Relaxed structures from a DFT study of interstitial Ta at the 90° Shockley partial in Si (Fd-3m)

They can include metastable forms and reference structures, such as a clean host or a free molecule. Learned potentials proposed many of the starting structures, and made any amorphous part.

The defect in the dipole's cell (Si576Ta, charge +1), relaxed in r2SCAN:
577
Lattice="18.8602 -18.9094 0.0129 21.0645 18.9094 -0.0214 0 0 15.3992" pbc="T T T"
Si 19.64 -16.15 0.02
Si 21.828 -15.348 0.02
Si 15.072 -12.995 0.016
Si 21.738 -12.991 0.015
Si 17.294 -12.202 0.017
Si 23.922 -12.163 0.012
Si 10.547 -9.861 0.017
Si 17.262 -9.838 0.013
Si 23.899 -9.822 0.008
Si 19.488 -9.055 0.011
Si 19.518 -6.696 0.011
Si 8.26 -5.883 0.011
Si 15.072 -5.897 0.006
Si 21.746 -5.91 0.007
Si 28.34 -5.945 0.016
Si 21.845 -3.554 0.006
Si 28.396 -3.605 0.014
Si 15.171 -3.531 0.005
Si 3.679 -2.757 0.02
Si 17.446 -2.758 0.006
Si 17.744 -0.408 0.015
Si 1.081 0.397 0.03
Si 19.984 0.399 -0.001
Si 20.26 2.748 0.008
Si 26.928 2.738 -0.003
Si 34.027 2.705 0.016
Si 7.339 2.789 0.003
Si 13.743 2.893 0.017
Si 22.509 3.548 0.008
Si 15.953 3.603 0.007
Si 36.234 3.552 0.002
Si 16.015 5.937 0.008
Si 22.612 5.906 0.005
Si 29.346 5.887 0.01
Si 31.619 6.643 0.004
Si 18.224 6.71 0.003
Si 24.855 6.684 0.012
Si 24.889 9.05 0.004
Si 18.246 9.057 0.003
Si 13.848 9.819 0.019
Si 27.126 9.828 0.012
Si 20.453 9.85 -0.002
Si 13.827 12.151 0.044
Si 20.421 12.205 -0.005
Si 27.103 12.205 0.001
Si 16.018 12.941 -0.01
Si 22.629 12.996 -0.005
Si 22.536 15.354 -0.007
Si 18.102 16.132 -0.008
Si 30.612 -2.896 0.114
Si 3.347 -0.398 0.081
Si 7.629 0.427 0.073
Ta 29.124 0.976 0.051
Si 29.346 3.498 0.124
Si 13.35 0.611 0.264
Si 31.143 -0.664 0.611
Si 11.136 0.615 1.257
Si 33.307 -0.578 1.72
Si 11.722 -3.424 1.807
Si 10.577 2.866 1.761
Si 16.326 -16.145 1.945
Si 18.527 -15.344 1.946
Si 18.422 -12.989 1.941
Si 25.023 -12.96 1.923
Si 13.914 -12.237 1.942
Si 20.63 -12.2 1.938
Si 13.902 -9.85 1.932
Si 20.595 -9.846 1.934
Si 27.186 -9.821 1.906
Si 16.141 -9.055 1.941
Si 22.802 -9.051 1.935
Si 29.404 -9.098 1.925
Si 9.433 -9.038 1.946
Si 29.397 -6.778 1.93
Si 16.172 -6.681 1.942
Si 22.827 -6.703 1.932
Si 9.437 -6.633 1.931
Si 18.419 -5.905 1.938
Si 25.041 -5.931 1.922
Si 11.689 -5.823 1.871
Si 25.123 -3.586 1.926
Si 4.834 -3.534 1.949
Si 18.523 -3.542 1.942
Si 33.743 -2.875 1.929
Si 20.777 -2.752 1.933
Si 27.333 -2.826 1.924
Si 14.06 -2.701 1.91
Si 27.558 -0.486 1.919
Si 21.043 -0.399 1.923
Si 23.312 0.405 1.896
Si 37.716 0.406 1.915
Si 4.075 2.76 1.936
Si 16.967 2.752 1.936
Si 23.615 2.754 1.928
Si 32.803 3.425 1.932
Si 19.192 3.547 1.934
Si 6.226 3.607 1.906
Si 12.711 3.728 1.922
Si 32.744 5.825 1.928
Si 19.295 5.902 1.929
Si 25.974 5.898 1.94
Si 12.733 6.036 1.93
Si 14.949 6.734 1.932
Si 21.518 6.7 1.93
Si 8.341 6.766 1.862
Si 28.269 9.038 1.937
Si 14.954 9.061 1.939
Si 21.553 9.06 1.926
Si 17.152 9.845 1.927
Si 23.778 9.849 1.928
Si 17.118 12.188 1.925
Si 23.754 12.214 1.924
Si 19.309 12.988 1.921
Si 25.978 13.009 1.926
Si 19.213 15.338 1.915
Si 21.397 16.144 1.916
Si 21.085 18.502 1.927
Si 31.591 -6.018 2.005
Si 7.058 -2.706 1.957
Si 14.532 -0.373 2.011
Si 4.477 0.414 2.002
Si 16.751 0.399 1.962
Si 30.513 2.664 2.035
Si 25.9 3.531 1.961
Si 28.24 6.635 1.974
Si 31.582 -3.692 2.067
Si 6.79 -0.34 2.108
Si 29.829 0.353 2.38
Si 11.236 -0.342 3.466
Si 34.289 0.359 3.7
Si 9.466 3.682 3.696
Si 26.088 -9.075 3.839
Si 12.78 -9.027 3.849
Si 26.088 -6.748 3.85
Si 12.795 -6.628 3.827
Si 28.3 -6.04 3.849
Si 24.081 -2.763 3.848
Si 10.662 -2.649 3.756
Si 24.318 -0.407 3.832
Si 36.588 -0.413 3.788
Si 26.542 0.379 3.815
Si 34.012 2.717 3.846
Si 13.685 2.782 3.828
Si 36.23 3.541 3.846
Si 9.448 6.006 3.764
Si 18.237 9.037 3.848
Si 20.414 12.194 3.847
Si 27.147 12.256 3.846
Si 22.62 12.987 3.846
Si 22.52 15.343 3.841
Si 18.111 16.147 3.837
Si 19.647 -16.146 3.873
Si 21.833 -15.343 3.872
Si 15.073 -13.004 3.863
Si 21.733 -12.993 3.864
Si 17.295 -12.209 3.865
Si 23.925 -12.197 3.859
Si 10.551 -9.866 3.865
Si 23.888 -9.854 3.856
Si 17.266 -9.845 3.861
Si 19.491 -9.059 3.86
Si 19.523 -6.7 3.859
Si 15.058 -5.869 3.866
Si 21.748 -5.906 3.857
Si 8.323 -5.801 3.865
Si 28.312 -3.731 3.852
Si 21.853 -3.55 3.855
Si 34.819 -3.606 3.873
Si 15.131 -3.492 3.871
Si 8.312 -3.386 3.856
Si 3.656 -2.766 3.865
Si 17.426 -2.744 3.869
Si 3.333 -0.406 3.873
Si 17.724 -0.395 3.925
Si 1.101 0.405 3.85
Si 13.434 0.424 3.904
Si 19.993 0.399 3.881
Si 20.268 2.75 3.858
Si 27.006 2.704 3.883
Si 7.292 2.892 3.858
Si 15.903 3.549 3.856
Si 22.517 3.548 3.853
Si 29.37 5.81 3.905
Si 15.993 5.899 3.855
Si 22.623 5.911 3.852
Si 31.616 6.64 3.857
Si 18.206 6.687 3.853
Si 24.865 6.702 3.86
Si 11.641 6.771 3.851
Si 11.637 9.091 3.856
Si 24.905 9.073 3.852
Si 13.856 9.811 3.868
Si 20.444 9.839 3.851
Si 27.148 9.863 3.855
Si 13.843 12.135 3.893
Si 16.019 12.958 3.855
Si 30.452 -2.882 3.988
Si 29.348 3.402 3.959
Si 7.7 0.602 4.126
Si 29.875 -0.65 4.56
Si 9.905 0.606 5.125
Si 27.681 -0.616 5.581
Si 10.443 2.85 5.629
Si 11.713 -3.433 5.742
Si 33.444 -0.43 5.708
Si 37.703 0.4 5.716
Si 8.355 6.745 5.715
Si 21.105 18.51 5.75
Si 16.309 -16.152 5.796
Si 18.514 -15.354 5.799
Si 18.416 -12.996 5.794
Si 25.021 -12.946 5.798
Si 13.946 -12.202 5.787
Si 20.624 -12.208 5.792
Si 20.588 -9.852 5.789
Si 13.918 -9.827 5.773
Si 27.192 -9.831 5.76
Si 22.795 -9.062 5.781
Si 29.397 -9.066 5.791
Si 9.431 -9.044 5.79
Si 16.154 -9.046 5.784
Si 16.184 -6.679 5.78
Si 22.816 -6.716 5.784
Si 29.393 -6.742 5.797
Si 9.436 -6.643 5.787
Si 31.6 -6.008 5.821
Si 18.429 -5.905 5.783
Si 25.026 -5.948 5.777
Si 11.684 -5.83 5.766
Si 25.085 -3.613 5.782
Si 4.818 -3.55 5.781
Si 18.537 -3.547 5.782
Si 27.294 -2.904 5.771
Si 20.787 -2.752 5.782
Si 33.705 -2.795 5.774
Si 7.027 -2.708 5.773
Si 14.023 -2.695 5.821
Si 21.071 -0.402 5.792
Si 4.312 0.407 5.827
Si 23.31 0.403 5.775
Si 16.955 2.747 5.785
Si 4.075 2.772 5.787
Si 23.604 2.753 5.778
Si 19.188 3.539 5.78
Si 25.88 3.529 5.784
Si 32.864 3.516 5.791
Si 6.233 3.628 5.803
Si 12.656 3.583 5.755
Si 12.7 5.928 5.762
Si 19.293 5.898 5.778
Si 25.974 5.896 5.781
Si 32.789 5.888 5.779
Si 14.915 6.687 5.778
Si 21.518 6.692 5.777
Si 28.231 6.661 5.798
Si 14.939 9.024 5.786
Si 28.261 9.049 5.781
Si 21.553 9.052 5.775
Si 17.143 9.816 5.772
Si 23.776 9.843 5.777
Si 17.122 12.158 5.766
Si 23.748 12.206 5.771
Si 19.306 12.987 5.769
Si 25.971 12.995 5.77
Si 19.22 15.344 5.763
Si 21.406 16.147 5.767
Si 31.579 -3.683 5.86
Si 6.523 -0.374 5.887
Si 16.598 0.405 5.852
Si 30.644 2.679 5.879
Si 14.272 -0.335 5.95
Si 31.266 0.375 6.115
Si 9.812 -0.374 7.312
Si 10.409 -2.681 7.598
Si 26.752 0.337 7.584
Si 34.515 0.371 7.617
Si 9.463 3.674 7.588
Si 9.44 5.996 7.642
Si 19.638 -16.15 7.727
Si 21.826 -15.349 7.725
Si 15.073 -12.994 7.718
Si 21.737 -12.992 7.717
Si 17.295 -12.201 7.72
Si 23.922 -12.163 7.714
Si 10.551 -9.86 7.717
Si 17.264 -9.836 7.715
Si 23.897 -9.822 7.71
Si 19.49 -9.052 7.714
Si 12.788 -9.049 7.7
Si 26.105 -9.041 7.686
Si 12.818 -6.664 7.677
Si 19.521 -6.692 7.714
Si 26.125 -6.702 7.701
Si 8.259 -5.883 7.71
Si 15.075 -5.894 7.708
Si 21.749 -5.902 7.711
Si 28.337 -5.937 7.721
Si 28.381 -3.594 7.73
Si 34.816 -3.637 7.671
Si 8.185 -3.509 7.7
Si 15.175 -3.529 7.707
Si 21.856 -3.543 7.713
Si 3.678 -2.757 7.722
Si 17.451 -2.756 7.709
Si 24.09 -2.753 7.707
Si 17.755 -0.407 7.72
Si 24.444 -0.41 7.651
Si 36.723 -0.411 7.669
Si 1.073 0.397 7.741
Si 20.001 0.396 7.708
Si 20.263 2.747 7.706
Si 27.022 2.696 7.673
Si 34.019 2.708 7.718
Si 7.338 2.79 7.703
Si 13.743 2.893 7.716
Si 29.329 3.441 7.73
Si 22.512 3.543 7.705
Si 15.952 3.603 7.706
Si 36.227 3.552 7.709
Si 29.362 5.836 7.71
Si 16.014 5.937 7.705
Si 22.617 5.902 7.704
Si 31.61 6.649 7.699
Si 11.642 6.741 7.682
Si 18.223 6.711 7.702
Si 24.86 6.681 7.707
Si 24.891 9.048 7.703
Si 11.639 9.065 7.689
Si 18.246 9.058 7.702
Si 13.852 9.807 7.707
Si 27.127 9.828 7.708
Si 20.453 9.851 7.698
Si 13.835 12.134 7.725
Si 20.42 12.207 7.696
Si 27.103 12.205 7.699
Si 16.022 12.937 7.681
Si 22.628 12.998 7.698
Si 22.534 15.356 7.696
Si 18.108 16.134 7.683
Si 30.598 -2.877 7.818
Si 3.342 -0.398 7.788
Si 7.627 0.427 7.775
Si 13.351 0.611 7.964
Si 31.151 -0.631 8.261
Si 11.136 0.614 8.955
Si 33.317 -0.616 9.359
Si 11.721 -3.424 9.507
Si 10.578 2.865 9.46
Si 18.42 -12.99 9.643
Si 25.023 -12.96 9.625
Si 13.898 -12.252 9.64
Si 20.628 -12.199 9.64
Si 13.895 -9.86 9.632
Si 20.598 -9.842 9.636
Si 27.184 -9.821 9.607
Si 16.135 -9.061 9.642
Si 29.399 -9.093 9.627
Si 9.431 -9.04 9.643
Si 22.806 -9.042 9.636
Si 29.394 -6.771 9.636
Si 16.171 -6.684 9.644
Si 22.837 -6.691 9.634
Si 9.436 -6.635 9.631
Si 18.42 -5.906 9.641
Si 25.052 -5.907 9.627
Si 11.688 -5.823 9.57
Si 25.149 -3.554 9.632
Si 4.832 -3.535 9.65
Si 18.529 -3.542 9.645
Si 33.757 -2.902 9.611
Si 20.783 -2.75 9.639
Si 14.06 -2.701 9.609
Si 21.075 -0.4 9.632
Si 27.6 -0.417 9.625
Si 23.357 0.39 9.598
Si 37.685 0.4 9.631
Si 23.62 2.742 9.62
Si 4.075 2.76 9.637
Si 16.966 2.754 9.635
Si 32.733 3.393 9.63
Si 19.191 3.546 9.631
Si 25.905 3.499 9.613
Si 6.226 3.607 9.607
Si 12.712 3.729 9.621
Si 32.722 5.806 9.62
Si 19.294 5.902 9.628
Si 25.984 5.873 9.622
Si 12.733 6.036 9.628
Si 28.244 6.636 9.645
Si 14.949 6.734 9.63
Si 21.518 6.698 9.626
Si 8.341 6.766 9.563
Si 28.266 9.034 9.632
Si 14.954 9.06 9.636
Si 21.553 9.058 9.625
Si 17.151 9.847 9.626
Si 23.778 9.845 9.626
Si 17.116 12.19 9.623
Si 23.754 12.211 9.624
Si 19.306 12.989 9.621
Si 25.978 13.008 9.625
Si 19.208 15.34 9.613
Si 21.393 16.145 9.618
Si 21.065 18.502 9.638
Si 16.31 -16.148 9.652
Si 18.516 -15.347 9.652
Si 31.604 -6.06 9.685
Si 31.608 -3.751 9.715
Si 27.365 -2.777 9.66
Si 7.056 -2.707 9.658
Si 14.533 -0.373 9.71
Si 4.474 0.413 9.706
Si 16.752 0.4 9.662
Si 30.389 2.66 9.704
Si 6.789 -0.341 9.81
Si 29.821 0.354 9.852
Si 11.236 -0.342 11.164
Si 34.19 0.322 11.407
Si 9.468 3.68 11.395
Si 26.09 -9.067 11.54
Si 12.776 -9.032 11.548
Si 12.793 -6.632 11.526
Si 10.66 -2.649 11.455
Si 36.529 -0.422 11.504
Si 33.953 2.689 11.542
Si 13.686 2.782 11.527
Si 22.513 3.542 11.539
Si 36.188 3.524 11.548
Si 22.621 5.905 11.547
Si 9.449 6.004 11.463
Si 24.868 6.683 11.545
Si 11.641 6.769 11.55
Si 18.235 9.039 11.548
Si 24.907 9.06 11.548
Si 27.146 9.862 11.549
Si 20.411 12.195 11.546
Si 27.145 12.254 11.545
Si 22.618 12.986 11.546
Si 22.516 15.342 11.542
Si 18.105 16.146 11.538
Si 19.646 -16.146 11.572
Si 21.832 -15.342 11.572
Si 15.056 -13.019 11.562
Si 21.735 -12.991 11.564
Si 17.283 -12.217 11.565
Si 23.926 -12.193 11.559
Si 10.548 -9.87 11.563
Si 17.262 -9.852 11.561
Si 23.892 -9.849 11.557
Si 19.489 -9.061 11.56
Si 19.527 -6.7 11.559
Si 26.096 -6.738 11.551
Si 28.302 -6.017 11.559
Si 15.055 -5.871 11.565
Si 21.754 -5.901 11.559
Si 8.322 -5.803 11.564
Si 28.333 -3.701 11.578
Si 34.816 -3.612 11.571
Si 15.129 -3.494 11.571
Si 21.869 -3.546 11.559
Si 8.311 -3.388 11.555
Si 30.517 -2.956 11.63
Si 3.652 -2.767 11.565
Si 17.423 -2.744 11.567
Si 24.1 -2.75 11.56
Si 3.327 -0.407 11.575
Si 17.725 -0.395 11.623
Si 24.376 -0.401 11.555
Si 1.092 0.404 11.555
Si 13.434 0.425 11.602
Si 19.996 0.396 11.574
Si 26.621 0.37 11.604
Si 20.266 2.748 11.553
Si 26.978 2.705 11.565
Si 7.295 2.891 11.558
Si 29.292 3.435 11.642
Si 15.903 3.552 11.556
Si 29.355 5.831 11.594
Si 15.992 5.904 11.556
Si 31.606 6.634 11.553
Si 18.206 6.689 11.552
Si 11.637 9.088 11.554
Si 13.858 9.803 11.569
Si 20.443 9.839 11.55
Si 13.845 12.123 11.591
Si 16.017 12.954 11.558
Si 7.703 0.601 11.825
Si 30.026 -0.701 11.933
Si 9.908 0.605 12.825
Si 28.039 -0.473 13.32
Si 10.445 2.849 13.328
Si 11.711 -3.434 13.44
Si 37.673 0.392 13.417
Si 8.356 6.744 13.413
Si 16.3 -16.156 13.487
Si 18.509 -15.355 13.493
Si 18.415 -12.995 13.491
Si 25.022 -12.947 13.496
Si 13.923 -12.228 13.487
Si 20.625 -12.203 13.489
Si 13.905 -9.845 13.471
Si 20.595 -9.845 13.487
Si 27.193 -9.833 13.458
Si 16.144 -9.058 13.483
Si 29.398 -9.071 13.488
Si 9.429 -9.047 13.487
Si 22.806 -9.046 13.48
Si 16.177 -6.688 13.478
Si 22.839 -6.693 13.483
Si 29.394 -6.75 13.493
Si 9.434 -6.644 13.486
Si 31.603 -6.024 13.523
Si 18.423 -5.911 13.481
Si 25.056 -5.907 13.476
Si 11.682 -5.831 13.464
Si 31.594 -3.705 13.549
Si 4.818 -3.552 13.48
Si 18.531 -3.552 13.479
Si 25.165 -3.558 13.478
Si 20.782 -2.757 13.477
Si 27.376 -2.76 13.493
Si 33.708 -2.803 13.484
Si 7.027 -2.709 13.471
Si 14.02 -2.695 13.519
Si 21.062 -0.407 13.491
Si 33.364 -0.446 13.479
Si 4.317 0.407 13.523
Si 16.593 0.406 13.547
Si 23.3 0.405 13.457
Si 16.955 2.748 13.485
Si 4.078 2.771 13.484
Si 23.583 2.754 13.475
Si 19.189 3.54 13.477
Si 25.85 3.521 13.457
Si 32.806 3.457 13.515
Si 6.235 3.628 13.501
Si 12.658 3.582 13.454
Si 32.758 5.849 13.476
Si 12.702 5.927 13.461
Si 19.292 5.899 13.476
Si 25.959 5.89 13.485
Si 14.915 6.691 13.482
Si 21.519 6.691 13.473
Si 28.21 6.667 13.48
Si 14.937 9.029 13.493
Si 21.552 9.051 13.473
Si 28.255 9.056 13.482
Si 17.142 9.817 13.475
Si 23.777 9.836 13.472
Si 17.117 12.16 13.471
Si 23.749 12.201 13.468
Si 19.303 12.987 13.47
Si 25.971 12.993 13.469
Si 19.211 15.344 13.466
Si 21.399 16.146 13.468
Si 21.087 18.507 13.45
Si 6.526 -0.375 13.584
Si 14.268 -0.334 13.648
Si 30.534 2.636 13.554
Si 31.075 0.281 13.734
Si 9.814 -0.374 15.011
Si 10.41 -2.682 15.297
Si 26.622 0.376 15.348
Si 34.488 0.372 15.342
Si 9.464 3.674 15.288
Si 9.441 5.996 15.341
Si 12.786 -9.054 15.398
Si 26.106 -9.043 15.382
Si 12.814 -6.667 15.375
Si 26.128 -6.705 15.396
Si 34.805 -3.631 15.389
Si 8.186 -3.509 15.399
Si 24.084 -2.786 15.394
Si 24.369 -0.439 15.355
Si 36.705 -0.416 15.38
Si 11.645 6.738 15.381
Si 11.641 9.061 15.387
